Relaxed structures from a DFT study of B on Si's site in SiC (P63mc)

They can include metastable forms and reference structures, such as a clean host or a free molecule. Learned potentials proposed many of the starting structures, and made any amorphous part.

A periodic cell (BC48Si47, net moment 1 μB), relaxed in DD-RSH-CAM:
96
Lattice="0 0 10.0772 9.2335 5.3309 0 0 10.6619 0" pbc="T T T"
Si 0.005 0.029 0.033
Si 1.52 2.653 0.035
Si 7.724 7.984 0.032
C 1.432 2.604 1.926
C 4.601 2.66 1.885
C 0.003 5.332 1.88
C 3.066 5.32 1.885
C 6.153 5.328 1.88
C 9.228 5.451 1.921
C 7.799 7.93 1.921
C 1.534 8.017 1.884
C 4.635 7.993 1.884
C 6.172 10.647 1.884
C 3.08 10.663 1.88
C 7.7 13.343 1.884
B 0.022 1.79 2.528
Si 3.039 1.779 2.52
Si 1.522 4.408 2.52
Si 4.618 4.443 2.517
Si 7.718 4.484 2.518
Si 0.005 7.113 2.518
Si 3.083 7.111 2.519
Si 6.207 7.105 2.518
Si 7.729 9.734 2.518
Si 1.523 9.82 2.518
Si 4.625 9.774 2.518
Si 6.161 12.44 2.519
C 0.007 1.781 4.279
C 1.54 4.445 4.41
C 4.617 4.443 4.411
C 7.694 4.445 4.409
C 0.001 7.11 4.41
C 3.079 7.111 4.412
C 6.158 7.106 4.409
C 1.541 9.779 4.408
C 4.619 9.774 4.41
C 7.702 9.773 4.408
C 3.08 12.438 4.41
C 6.158 12.438 4.412
Si 1.512 2.651 5.003
Si 4.611 2.664 5.036
Si 0 5.329 5.037
Si 3.073 5.328 5.037
Si 6.156 5.331 5.036
Si 9.228 5.361 5
Si 1.536 8.002 5.035
Si 4.622 7.994 5.036
Si 7.719 7.978 5
Si 3.075 10.663 5.037
Si 6.16 10.657 5.036
Si 7.694 13.333 5.035
C 0.002 0.011 6.903
C 1.534 2.662 6.905
C 4.615 2.665 6.925
C 0.003 5.332 6.924
C 3.078 5.33 6.926
C 6.157 5.331 6.924
C 1.54 8.001 6.924
C 4.622 7.996 6.925
C 7.707 7.991 6.903
C 3.081 10.663 6.924
C 6.161 10.659 6.924
C 7.697 13.331 6.924
Si 1.536 0.892 7.552
Si 0.002 3.549 7.552
Si 3.067 3.547 7.557
Si 6.154 3.554 7.556
Si 1.539 6.222 7.556
Si 4.617 6.217 7.556
Si 7.7 6.221 7.551
Si 0 8.899 7.554
Si 3.082 8.886 7.555
Si 6.17 8.877 7.554
Si 4.619 11.548 7.556
Si 7.698 11.553 7.556
C 1.542 0.889 9.445
C 0.004 3.555 9.445
C 6.155 3.554 9.449
C 4.617 6.217 9.45
C 7.697 6.22 9.444
C 3.085 8.886 9.449
C 4.623 11.548 9.45
C 7.699 11.555 9.449
C 3.066 3.546 9.46
C 1.541 6.225 9.45
C 0.002 8.904 9.457
C 6.175 8.876 9.457
Si 4.614 2.665 10.075
Si 0.004 5.331 10.071
Si 3.077 5.328 10.075
Si 6.161 5.333 10.072
Si 1.541 8.007 10.074
Si 4.628 7.995 10.074
Si 3.081 10.665 10.071
Si 6.166 10.657 10.074
Si 7.699 13.336 10.074
